Relaxed structures from a DFT study of these cases:
- tetrakis(ethylmethylamido)hafnium adsorbed on wurtzite CoO(0001) with 5.7 bridging OH per nm² (a model of cobalt's native oxide)
- the reaction O-H* + Hf(NEtMe)4 → O-Hf(NEtMe)3* + HNEtMe (Hf(NEtMe)4 = tetrakis(ethylmethylamido)hafnium) on wurtzite CoO(0001) with 5.7 bridging OH per nm² (a model of cobalt's native oxide)
- the reaction Hf(NEtMe)4 → Hf(NEtMe)3* + NEtMe* (with further changes of bonds; Hf(NEtMe)4 = tetrakis(ethylmethylamido)hafnium) on wurtzite CoO(0001) with 5.7 bridging OH per nm² (a model of cobalt's native oxide)

They can include metastable forms and reference structures, such as a clean host or a free molecule. Learned potentials proposed many of the starting structures, and made any amorphous part.

A slab (C12Co48H48HfN4O56), relaxed in r2SCAN+rVV10 with the first 40 atoms held:
169
Lattice="12.7368 0 0 -6.3684 11.0304 0 0 0 32.5" pbc="T T F"
H 1.754 0.906 6.001
H 8.122 0.905 6.001
H 0.161 3.662 6
H 6.529 3.664 6.001
H -1.429 6.42 6.001
H 4.937 6.42 6.001
H -3.023 9.176 6.001
H 3.343 9.178 6.001
O 1.616 0.842 6.953
O 7.983 0.842 6.953
O 4.662 0.851 7.036
O 11.029 0.853 7.035
O 0.023 3.598 6.952
O 3.07 3.609 7.035
O 6.391 3.6 6.953
O 9.437 3.61 7.036
O -1.568 6.356 6.953
O 1.477 6.366 7.036
O 4.799 6.357 6.953
O 7.845 6.368 7.035
O -3.161 9.113 6.953
O -0.115 9.124 7.035
O 3.206 9.114 6.953
O 6.253 9.126 7.036
Co -0.131 1.685 7.573
Co 6.238 1.686 7.574
Co -1.722 4.443 7.574
Co 4.645 4.444 7.574
Co -3.314 7.199 7.574
Co 3.053 7.201 7.574
Co -4.906 9.958 7.574
Co 1.46 9.959 7.574
Co 3.228 1.888 7.74
Co 9.595 1.89 7.74
Co 1.635 4.645 7.739
Co 8.002 4.647 7.74
Co 0.044 7.403 7.741
Co 6.411 7.405 7.74
Co -1.55 10.16 7.74
Co 4.818 10.162 7.739
O 6.332 1.778 9.512
O -0.098 1.889 9.532
O 4.795 4.548 9.5
O -1.621 4.614 9.536
O 3.184 7.294 9.504
O -3.256 7.405 9.509
O 1.568 10.048 9.51
O -4.868 10.192 9.521
O 3.203 1.756 9.697
O 9.529 1.915 9.7
O 1.621 4.54 9.709
O 7.982 4.678 9.703
O 0.047 7.309 9.692
O 6.372 7.44 9.702
O -1.54 10.064 9.696
O 4.763 10.193 9.698
Co 7.938 0.867 10.123
Co 6.391 3.625 10.123
Co 4.786 6.389 10.132
Co -1.662 6.474 10.127
Co 3.176 9.143 10.119
Co -3.269 9.258 10.115
Co 1.478 0.989 10.223
Co 3.25 3.619 10.297
Co -0.059 3.692 10.267
Co 1.648 6.4 10.342
Co 4.809 0.87 10.382
Co 11.11 1.004 10.411
Co 9.56 3.758 10.403
Co 7.955 6.525 10.395
Co 0.045 9.145 10.379
Co 6.348 9.287 10.392
O 8.013 0.645 12.023
O 6.529 3.414 12.022
O 4.87 6.188 12.035
O -1.758 6.562 12.04
O 3.256 8.93 12.017
O -3.359 9.344 12.029
O 1.384 1.155 12.151
O -0.049 3.739 12.229
O 3.426 3.511 12.251
O 1.711 6.344 12.326
O 4.89 0.769 12.374
O 11.039 1.059 12.395
O 9.539 3.822 12.405
O 7.901 6.59 12.392
O 0.097 9.042 12.368
O 6.295 9.35 12.391
Co 1.719 4.44 12.736
Co 6.549 1.662 12.839
Co 9.331 1.894 12.848
Co 5.048 4.429 12.794
Co 3.387 7.194 12.838
Co -3.214 7.574 12.834
Co 1.764 9.923 12.825
Co -4.819 10.35 12.819
Co 3.172 1.654 12.881
Co 7.829 4.673 12.866
Co -1.564 4.804 12.86
Co -0.017 7.15 12.858
Co 6.186 7.437 12.87
Co -1.622 9.908 12.856
Co 4.558 10.172 12.868
Co -0.091 2.006 13.125
O 2.605 0.257 14.211
O 6.384 4.746 14.243
O -0.638 5.894 14.229
O -2.24 8.613 14.23
O 7.908 1.947 14.265
O 4.752 7.49 14.263
O 3.105 10.198 14.253
O 2.011 3.61 14.489
H 2.958 3.74 14.63
H 5.75 10.996 14.625
H -3.153 10.746 14.726
H 7.761 2.722 14.821
H 6.231 5.516 14.803
H -1.64 8.111 14.793
H 4.597 8.255 14.83
H 2.938 10.96 14.819
H -0.075 5.508 14.93
H 4.037 2.127 15.014
H 10.352 2.132 14.974
N -0.249 1.987 15.192
H -1.527 3.669 15.163
C -0.268 0.535 15.516
C 11.194 2.622 15.489
H 0.769 0.217 15.655
H 1.359 6.901 15.751
H 5.751 0.653 15.895
H 2.603 5.676 15.944
C 4.38 2.322 16.04
H 5.188 3.068 15.958
H 10.551 0.246 16.527
Hf 1.255 3.129 16.453
C 1.753 6.141 16.452
H 4.189 0.247 16.645
C 4.965 1.013 16.568
H 10.943 2.603 16.558
C 11.615 0.074 16.687
N 0.725 5.119 16.685
N 3.276 2.858 16.813
H 5.384 10.029 16.817
H -0.715 6.643 16.902
H -1.309 5.022 17.229
C -0.443 5.677 17.352
H 3.054 7.55 17.431
H 11.913 0.572 17.606
H 5.411 1.138 17.556
C 2.253 6.858 17.701
H 4.502 4.193 17.907
C 3.743 3.413 18.073
H 1.462 7.439 18.178
H 2.31 0.978 18.319
N 0.7 2.288 18.281
H -0.294 5.839 18.426
H 2.645 6.148 18.432
H -1.094 3.37 18.519
H 2.913 3.863 18.624
H 4.186 2.655 18.735
H 0.808 0.277 18.915
C 1.423 1.194 18.922
C -0.461 2.67 19.065
H 11.649 1.801 19.328
H -0.19 3.162 20.009
C 1.85 1.453 20.367
H 2.394 2.395 20.456
H 2.505 0.648 20.708
H 0.997 1.489 21.046

A slab (C12Co48H48HfN4O56), relaxed in r2SCAN+rVV10 with the first 40 atoms held:
169
Lattice="12.7368 0 0 -6.3684 11.0304 0 0 0 32.5" pbc="T T F"
H 1.754 0.906 6.001
H 8.122 0.905 6.001
H 0.161 3.662 6
H 6.529 3.664 6.001
H -1.429 6.42 6.001
H 4.937 6.42 6.001
H -3.023 9.176 6.001
H 3.343 9.178 6.001
O 1.616 0.842 6.953
O 7.983 0.842 6.953
O 4.662 0.851 7.036
O 11.029 0.853 7.035
O 0.023 3.598 6.952
O 3.07 3.609 7.035
O 6.391 3.6 6.953
O 9.437 3.61 7.036
O -1.568 6.356 6.953
O 1.477 6.366 7.036
O 4.799 6.357 6.953
O 7.845 6.368 7.035
O -3.161 9.113 6.953
O -0.115 9.124 7.035
O 3.206 9.114 6.953
O 6.253 9.126 7.036
Co -0.131 1.685 7.573
Co 6.238 1.686 7.574
Co -1.722 4.443 7.574
Co 4.645 4.444 7.574
Co -3.314 7.199 7.574
Co 3.053 7.201 7.574
Co -4.906 9.958 7.574
Co 1.46 9.959 7.574
Co 3.228 1.888 7.74
Co 9.595 1.89 7.74
Co 1.635 4.645 7.739
Co 8.002 4.647 7.74
Co 0.044 7.403 7.741
Co 6.411 7.405 7.74
Co -1.55 10.16 7.74
Co 4.818 10.162 7.739
O 6.312 1.789 9.514
O 4.77 4.536 9.505
O -1.597 4.604 9.537
O 3.151 7.263 9.506
O -3.23 7.42 9.504
O 1.552 10.057 9.503
O -4.879 10.225 9.526
O -0.061 1.851 9.553
O 3.208 1.792 9.709
O 9.532 1.914 9.691
O 1.607 4.511 9.72
O 7.98 4.677 9.698
O 0.059 7.295 9.697
O 6.369 7.442 9.687
O -1.555 10.095 9.694
O 4.716 10.169 9.682
Co 7.926 0.882 10.098
Co 6.378 3.634 10.123
Co 4.778 6.386 10.097
Co -1.652 6.462 10.13
Co 3.139 9.113 10.108
Co -3.28 9.277 10.097
Co 1.522 1.003 10.314
Co -0.058 3.656 10.303
Co 0.021 9.146 10.337
Co 6.326 9.296 10.345
Co 4.788 0.897 10.418
Co 11.112 0.985 10.376
Co 3.242 3.629 10.384
Co 9.568 3.758 10.381
Co 1.638 6.354 10.38
Co 7.964 6.535 10.353
O 8.003 0.667 11.994
O 6.534 3.46 12.026
O 4.873 6.241 11.996
O -1.761 6.551 12.048
O 3.142 8.869 12.002
O -3.381 9.386 12.011
O 11.021 0.98 12.346
O 1.575 1.204 12.261
O -0.124 3.595 12.273
O 3.406 3.6 12.349
O 7.916 6.643 12.332
O 0.021 9.031 12.322
O 6.219 9.366 12.329
O 4.872 0.801 12.406
O 9.564 3.82 12.374
O 1.695 6.239 12.378
Co -4.891 10.355 12.736
Co 6.563 1.7 12.809
Co 9.359 1.892 12.814
Co 1.636 4.314 12.817
Co 5.07 4.509 12.791
Co 7.886 4.723 12.802
Co -0.009 7.149 12.814
Co 3.359 7.148 12.84
Co 6.192 7.463 12.834
Co -3.211 7.607 12.797
Co -1.655 9.947 12.837
Co 1.664 9.928 12.761
Co 4.441 10.11 12.827
Co -1.537 4.793 12.858
Co -0.102 1.786 13.178
Co 3.285 1.779 13.19
O 7.973 1.989 14.231
O 6.498 4.927 14.169
O 4.752 7.499 14.228
O -2.315 8.67 14.23
O 2.932 10.191 14.212
O -0.643 5.968 14.252
O 1.419 3.224 14.511
O -4.133 10.891 14.487
H 6.37 5.705 14.725
H 2.734 10.978 14.735
H 7.877 2.771 14.789
H -1.65 3.585 14.756
H -1.723 8.181 14.813
H -3.526 10.179 14.751
H 5.692 1.063 14.874
H 0.605 3.562 14.905
H 4.603 8.211 14.859
H 6.533 10.072 14.868
H 3.644 4.075 15.031
H -0.055 5.672 14.954
N -0.317 1.103 15.18
N 3.805 1.978 15.207
H 5.304 3.48 15.189
H 4.811 10.398 15.17
H 10.343 1.323 15.445
C 5.834 10.689 15.428
H 4.452 0.002 15.531
C 4.273 3.332 15.523
C 4.858 1.013 15.597
C -1.572 3.24 15.795
Hf 1.786 1.481 15.948
C 11.271 1.736 15.868
H -4.524 9.341 16.198
H 10.253 3.572 16.298
H -0.729 3.74 16.276
H 2.104 4.594 16.438
H 5.963 10.454 16.495
H 4.255 3.544 16.598
H 11.27 1.432 16.925
C 5.455 1.223 16.983
H 6.104 2.099 17.018
C -4.195 9.614 17.198
H 6.061 0.355 17.253
H -3.176 9.215 17.337
N 2.135 0.023 17.415
N 1.303 2.919 17.386
C 1.624 4.339 17.385
H 0.691 4.934 17.438
H 4.676 1.341 17.736
H -4.846 9.073 17.898
H 2.807 5.837 18.408
H 0.126 1.562 18.473
C 0.455 2.6 18.521
H -0.443 3.239 18.534
C 2.528 4.788 18.533
H 3.442 4.191 18.556
C 2.572 0.296 18.784
H 2.636 1.377 18.917
H -2.774 10.936 18.923
H 0.953 2.733 19.491
H 2.037 4.69 19.502
H -5.724 10.95 19.735
C -4.667 10.728 19.892
H -4.558 9.646 19.964
H 1.995 0.118 20.857

A slab (C12Co48H48HfN4O56), relaxed in r2SCAN+rVV10 with the first 40 atoms held:
169
Lattice="12.7368 0 0 -6.3684 11.0304 0 0 0 32.5" pbc="T T F"
H 1.754 0.906 6.001
H 8.122 0.905 6.001
H 0.161 3.662 6
H 6.529 3.664 6.001
H -1.429 6.42 6.001
H 4.937 6.42 6.001
H -3.023 9.176 6.001
H 3.343 9.178 6.001
O 1.616 0.842 6.953
O 7.983 0.842 6.953
O 4.662 0.851 7.036
O 11.029 0.853 7.035
O 0.023 3.598 6.952
O 3.07 3.609 7.035
O 6.391 3.6 6.953
O 9.437 3.61 7.036
O -1.568 6.356 6.953
O 1.477 6.366 7.036
O 4.799 6.357 6.953
O 7.845 6.368 7.035
O -3.161 9.113 6.953
O -0.115 9.124 7.035
O 3.206 9.114 6.953
O 6.253 9.126 7.036
Co -0.131 1.685 7.573
Co 6.238 1.686 7.574
Co -1.722 4.443 7.574
Co 4.645 4.444 7.574
Co -3.314 7.199 7.574
Co 3.053 7.201 7.574
Co -4.906 9.958 7.574
Co 1.46 9.959 7.574
Co 3.228 1.888 7.74
Co 9.595 1.89 7.74
Co 1.635 4.645 7.739
Co 8.002 4.647 7.74
Co 0.044 7.403 7.741
Co 6.411 7.405 7.74
Co -1.55 10.16 7.74
Co 4.818 10.162 7.739
O 6.369 1.781 9.508
O -0.011 1.857 9.537
O 4.772 4.51 9.503
O -1.653 4.665 9.513
O 3.166 7.302 9.503
O -3.274 7.435 9.522
O 1.55 10.063 9.511
O -4.882 10.155 9.53
O 3.195 1.76 9.72
O 9.566 1.925 9.7
O 1.648 4.547 9.691
O 7.967 4.682 9.699
O 0.038 7.322 9.699
O 6.352 7.408 9.692
O -1.562 10.061 9.705
O 4.745 10.19 9.691
Co 7.974 0.875 10.139
Co 6.384 3.624 10.132
Co -0.065 3.716 10.127
Co 4.76 6.364 10.101
Co -1.68 6.51 10.141
Co 3.153 9.151 10.124
Co -3.291 9.272 10.192
Co 1.525 0.914 10.313
Co 1.634 6.394 10.34
Co 4.83 0.882 10.352
Co 11.156 1.006 10.38
Co 3.238 3.617 10.354
Co 9.554 3.774 10.386
Co 7.943 6.525 10.395
Co 0.034 9.16 10.389
Co 6.319 9.256 10.374
O 8.111 0.679 12.037
O 6.497 3.446 12.032
O -0.166 3.817 12.043
O 4.803 6.128 11.993
O 3.212 8.935 12.018
O -1.772 6.666 12.066
O -3.339 9.476 12.115
O 4.985 0.847 12.337
O 1.488 0.865 12.282
O 3.303 3.535 12.335
O 1.672 6.303 12.323
O 6.221 9.249 12.343
O 11.154 1.071 12.369
O 9.523 3.867 12.378
O 7.907 6.616 12.394
O 0.11 9.083 12.389
Co 3.214 1.63 12.818
Co 9.462 1.934 12.832
Co 1.591 4.419 12.814
Co 4.977 4.401 12.829
Co -1.604 4.861 12.827
Co -0.008 7.188 12.847
Co 3.331 7.175 12.787
Co -3.23 7.678 12.792
Co 4.572 10.172 12.818
Co 6.66 1.71 12.851
Co 0.053 2.061 12.869
Co 7.805 4.697 12.872
Co 6.108 7.343 12.853
Co -1.57 10.019 12.857
Co 1.784 9.966 12.89
Co -4.926 10.105 13.13
O 8.081 2.03 14.232
O 1.029 3.182 14.219
O 6.351 4.746 14.233
O -0.627 5.9 14.208
O 4.626 7.374 14.238
O 3.214 10.236 14.249
O -2.225 8.831 14.358
H -0.416 0.802 14.626
O 3.275 0.865 14.66
H 1.678 2.742 14.781
H 7.965 2.786 14.819
H -0.044 5.427 14.812
H 6.183 5.468 14.849
H 4.467 8.137 14.806
H -1.552 8.287 14.793
H 3.106 10.989 14.842
H 4.181 1.149 14.851
H -4.211 7.622 14.875
H 6.756 7.721 14.962
H 0.544 10.447 14.95
N -4.978 9.604 15.108
C 7.695 8.152 15.342
H 6.003 1.842 15.414
H 5.665 9.575 15.401
C -0.072 0.56 15.64
C 6.546 10.112 15.787
H 0.822 1.137 15.856
H -2.587 6.886 15.886
H -0.092 9.181 16.011
C 0.184 10.243 15.992
Hf -2.944 10.218 16.15
H 11.87 0.884 16.317
N -0.991 11.026 16.299
C 5.663 1.412 16.379
H 7.725 7.919 16.416
H 4.78 1.969 16.692
H 2.137 9.685 16.722
H 8.201 0.39 16.808
H 2.763 2.147 16.855
C -2.318 7.101 16.92
H 6.602 9.858 16.852
C 1.374 10.437 16.931
H 6.452 1.65 17.104
H -1.275 6.766 17.053
N -2.466 8.505 17.239
H -2.94 6.451 17.551
N 2.476 0.244 17.651
C 2.414 1.689 17.788
H 1.364 2.009 17.907
H 1.054 10.335 17.971
H -0.754 8.607 18.46
C -1.84 8.792 18.533
H -4.641 9.547 18.579
H -1.949 9.859 18.745
C -4.579 10.623 18.751
H 4.258 1.9 18.909
H 3.224 3.341 18.934
H -5.605 11.009 18.862
C 3.225 2.248 18.956
H -2.131 6.926 19.63
C -2.383 7.984 19.711
H -4.075 10.766 19.717
H -3.468 8.068 19.783
H 2.808 1.938 19.916
H -1.951 8.353 20.644

A slab (C12Co48H48HfN4O56), relaxed in r2SCAN+rVV10 with the first 40 atoms held:
169
Lattice="12.7368 0 0 -6.3684 11.0304 0 0 0 32.5" pbc="T T F"
H 1.754 0.906 6.001
H 8.122 0.905 6.001
H 0.161 3.662 6
H 6.529 3.664 6.001
H -1.429 6.42 6.001
H 4.937 6.42 6.001
H -3.023 9.176 6.001
H 3.343 9.178 6.001
O 1.616 0.842 6.953
O 7.983 0.842 6.953
O 4.662 0.851 7.036
O 11.029 0.853 7.035
O 0.023 3.598 6.952
O 3.07 3.609 7.035
O 6.391 3.6 6.953
O 9.437 3.61 7.036
O -1.568 6.356 6.953
O 1.477 6.366 7.036
O 4.799 6.357 6.953
O 7.845 6.368 7.035
O -3.161 9.113 6.953
O -0.115 9.124 7.035
O 3.206 9.114 6.953
O 6.253 9.126 7.036
Co -0.131 1.685 7.573
Co 6.238 1.686 7.574
Co -1.722 4.443 7.574
Co 4.645 4.444 7.574
Co -3.314 7.199 7.574
Co 3.053 7.201 7.574
Co -4.906 9.958 7.574
Co 1.46 9.959 7.574
Co 3.228 1.888 7.74
Co 9.595 1.89 7.74
Co 1.635 4.645 7.739
Co 8.002 4.647 7.74
Co 0.044 7.403 7.741
Co 6.411 7.405 7.74
Co -1.55 10.16 7.74
Co 4.818 10.162 7.739
O -0.049 1.838 9.518
O 6.29 1.819 9.533
O -1.641 4.594 9.519
O 4.74 4.599 9.51
O -3.232 7.348 9.521
O 3.121 7.345 9.521
O -4.836 10.096 9.506
O 1.566 10.127 9.505
O 3.218 1.861 9.709
O 9.576 1.868 9.702
O 1.607 4.627 9.697
O 7.981 4.62 9.704
O 0.031 7.356 9.698
O 6.401 7.36 9.693
O -1.555 10.139 9.709
O 4.786 10.151 9.691
Co 1.554 0.914 10.104
Co 7.923 0.94 10.131
Co -0.036 3.685 10.146
Co 6.334 3.676 10.137
Co -1.625 6.437 10.143
Co 4.739 6.448 10.123
Co -3.223 9.202 10.106
Co 3.154 9.193 10.135
Co 4.773 0.933 10.443
Co 11.153 0.951 10.416
Co 3.195 3.719 10.374
Co 9.562 3.705 10.407
Co 1.602 6.45 10.439
Co 7.972 6.453 10.42
Co 0.045 9.201 10.351
Co 6.354 9.205 10.365
O 1.587 0.785 12.025
O 4.732 6.39 12.042
O -3.232 9.194 12.033
O 7.902 0.87 12.051
O -0.032 3.621 12.068
O 6.318 3.607 12.058
O -1.63 6.391 12.071
O 3.145 9.132 12.054
O 3.173 3.735 12.345
O 0.083 9.148 12.32
O 6.286 9.158 12.317
O 11.158 0.936 12.39
O 9.551 3.687 12.382
O 1.591 6.423 12.421
O 7.971 6.449 12.403
O 4.708 0.882 12.494
Co 0.1 1.827 12.734
Co -3.125 7.397 12.734
Co 6.402 1.836 12.783
Co -1.542 4.604 12.769
Co 4.825 4.622 12.752
Co 3.233 7.36 12.771
Co -1.626 9.973 12.846
Co -4.821 10.05 12.772
Co 1.666 10.134 12.774
Co 3.009 1.838 12.873
Co 9.429 1.795 13.03
Co 7.827 4.54 13.048
Co 6.226 7.296 13.038
Co 4.632 10.059 13.042
Co 1.458 4.52 13.086
Co -0.123 7.29 13.068
O 1.502 2.534 14.072
O 7.793 2.656 14.1
O -0.197 5.397 14.119
O 6.176 5.41 14.098
O 4.596 8.168 14.119
O -1.757 8.285 14.091
O 3.002 10.945 14.102
H -3.476 9.344 14.563
O -4.059 10.118 14.588
H 6.234 0.463 14.933
H 1.386 2.035 14.928
H 5.165 2.552 14.862
H 6.045 5.367 15.048
H -1.983 8.352 15.048
H 7.693 2.59 15.053
H -0.316 5.326 15.07
H 4.481 8.123 15.071
H 2.904 10.917 15.056
H 6.497 10.386 15.179
H 11.898 0.846 15.269
H -3.056 6.374 15.277
H 3.647 2.811 15.728
C 12.576 0.181 15.834
C 4.635 2.357 15.815
C 5.793 0.238 15.927
H 7.919 8.098 15.877
H -0.762 10.188 15.924
N 4.528 0.939 16.068
H 8.273 5.695 16.104
C -3.604 6.36 16.226
N 1.008 0.902 16.324
Hf -3.503 10.883 16.549
H 5.184 2.903 16.599
H 1.734 3.601 16.593
C -4.076 7.765 16.614
N -3.026 8.779 16.702
H 5.606 10.788 16.658
H 1.372 11.01 16.843
H -0.377 2.376 16.861
C 6.826 0.556 17.005
H 7.094 1.616 17.018
H -2.955 5.924 16.987
C 0.544 1.925 17.266
H -1.433 7.567 17.442
C 1.544 3.041 17.513
H 8.13 7.68 17.581
C -2.052 8.43 17.727
H 2.492 2.65 17.887
H -1.37 9.265 17.904
H 6.438 0.305 17.995
H 0.257 1.467 18.226
H 1.156 3.736 18.26
N 2.87 0.1 18.603
H -5.269 9.998 18.563
H -2.525 8.193 18.694
H 4.369 1.494 18.891
C -4.557 10.418 19.289
C 3.688 0.888 19.498
H -4.202 9.576 19.899
H 1.232 0.049 19.953
H -1.195 10.413 19.995
H 3.054 1.599 20.062
C 4.507 0.081 20.506
H 5.114 0.745 21.125
H -2.503 10.533 21.173

A slab (C12Co48H48HfN4O56), relaxed in r2SCAN+rVV10 with the first 40 atoms held:
169
Lattice="12.7368 0 0 -6.3684 11.0304 0 0 0 32.5" pbc="T T F"
H 1.754 0.906 6.001
H 8.122 0.905 6.001
H 0.161 3.662 6
H 6.529 3.664 6.001
H -1.429 6.42 6.001
H 4.937 6.42 6.001
H -3.023 9.176 6.001
H 3.343 9.178 6.001
O 1.616 0.842 6.953
O 7.983 0.842 6.953
O 4.662 0.851 7.036
O 11.029 0.853 7.035
O 0.023 3.598 6.952
O 3.07 3.609 7.035
O 6.391 3.6 6.953
O 9.437 3.61 7.036
O -1.568 6.356 6.953
O 1.477 6.366 7.036
O 4.799 6.357 6.953
O 7.845 6.368 7.035
O -3.161 9.113 6.953
O -0.115 9.124 7.035
O 3.206 9.114 6.953
O 6.253 9.126 7.036
Co -0.131 1.685 7.573
Co 6.238 1.686 7.574
Co -1.722 4.443 7.574
Co 4.645 4.444 7.574
Co -3.314 7.199 7.574
Co 3.053 7.201 7.574
Co -4.906 9.958 7.574
Co 1.46 9.959 7.574
Co 3.228 1.888 7.74
Co 9.595 1.89 7.74
Co 1.635 4.645 7.739
Co 8.002 4.647 7.74
Co 0.044 7.403 7.741
Co 6.411 7.405 7.74
Co -1.55 10.16 7.74
Co 4.818 10.162 7.739
O 6.328 1.788 9.513
O -0.102 1.887 9.531
O -1.61 4.61 9.542
O 4.795 4.553 9.5
O 3.173 7.27 9.506
O -3.246 7.414 9.515
O 1.565 10.055 9.505
O -4.874 10.183 9.519
O 3.225 1.785 9.692
O 9.522 1.92 9.694
O 1.607 4.528 9.712
O 7.986 4.68 9.704
O 0.048 7.297 9.695
O 6.376 7.443 9.703
O -1.561 10.075 9.699
O 4.757 10.17 9.693
Co 7.933 0.875 10.121
Co 6.389 3.635 10.131
Co 4.789 6.391 10.137
Co -1.661 6.467 10.141
Co 3.165 9.125 10.102
Co -3.28 9.261 10.143
Co 1.497 0.994 10.162
Co 3.249 3.642 10.316
Co -0.061 3.683 10.303
Co 0.033 9.145 10.342
Co 4.811 0.883 10.389
Co 11.097 0.988 10.38
Co 9.565 3.759 10.404
Co 1.644 6.378 10.365
Co 7.96 6.528 10.392
Co 6.343 9.284 10.406
O 8.004 0.652 12.017
O 6.526 3.437 12.029
O 4.89 6.206 12.038
O 3.201 8.892 11.996
O 1.484 1.17 12.083
O -1.774 6.549 12.061
O -3.392 9.397 12.063
O 11.018 0.994 12.35
O 3.424 3.585 12.273
O -0.057 3.681 12.274
O 0.058 9.039 12.326
O 4.881 0.794 12.386
O 9.56 3.814 12.403
O 1.698 6.302 12.353
O 7.913 6.607 12.387
O 6.288 9.373 12.41
Co 6.563 1.69 12.846
Co 9.356 1.882 12.847
Co 1.687 4.4 12.837
Co 5.061 4.462 12.841
Co -0.023 7.158 12.83
Co 3.376 7.169 12.838
Co -3.216 7.601 12.837
Co -1.628 9.924 12.834
Co 1.713 9.919 12.789
Co -4.849 10.417 12.819
Co 3.216 1.745 12.894
Co 7.856 4.681 12.856
Co -1.548 4.792 12.89
Co 6.2 7.453 12.879
Co 4.491 10.11 12.869
Co -0.069 1.865 13.035
O 6.438 4.773 14.24
O 4.749 7.511 14.245
O -2.263 8.661 14.221
O 2.99 10.122 14.25
O 7.955 1.957 14.251
O -0.614 5.933 14.252
O 2.501 0.428 14.355
H 11.328 0.025 14.65
O 1.973 3.479 14.566
H 2.933 3.608 14.691
H 5.259 0.598 14.825
H 7.84 2.72 14.829
H 6.307 5.529 14.823
H -1.675 8.194 14.825
H 4.582 8.242 14.85
H -3.225 10.864 14.77
H 2.823 10.883 14.821
H 0.007 5.577 14.896
H 10.641 2.432 14.955
N -0.111 1.633 15.05
H -0.783 3.624 15.118
H 6.568 10.602 15.197
C 12.125 0.288 15.365
C -1.114 2.632 15.43
C 5.349 0.559 15.917
H -4.649 9.589 15.982
H 6.334 0.148 16.148
Hf 1.953 1.876 16.111
H 6.058 2.559 16.151
N 3.976 2.653 16.187
H -1.776 10.905 16.303
H 5.036 4.48 16.377
H 1.093 4.768 16.399
C 5.211 1.949 16.505
H -1.286 2.677 16.511
H 3.279 4.646 16.459
C 11.524 0.068 16.749
C 4.114 4.001 16.736
H 10.604 0.639 16.888
H -3.156 9.34 16.861
H 4.904 10.041 16.867
C -4.177 9.752 16.956
N 2.255 0.148 17.219
C 0.804 4.453 17.404
H 12.227 0.34 17.537
H -0.269 4.669 17.535
H 5.343 1.882 17.602
N 1.091 3.042 17.588
H 7.736 7.889 17.675
H 4.159 3.992 17.839
C -4.915 8.926 18.009
H 1.352 5.095 18.107
H 6.818 9.314 18.183
C 2.96 0.415 18.468
H -2.44 10.921 18.497
H 3.165 1.485 18.573
H 0.675 1.49 18.909
C 0.553 2.573 18.857
H -0.536 2.764 18.891
H -4.384 8.92 18.961
H 2.394 0.107 19.357
H 2.275 3.066 20.079
C 1.191 3.202 20.094
H 0.986 4.27 20.163
H 0.799 2.733 21
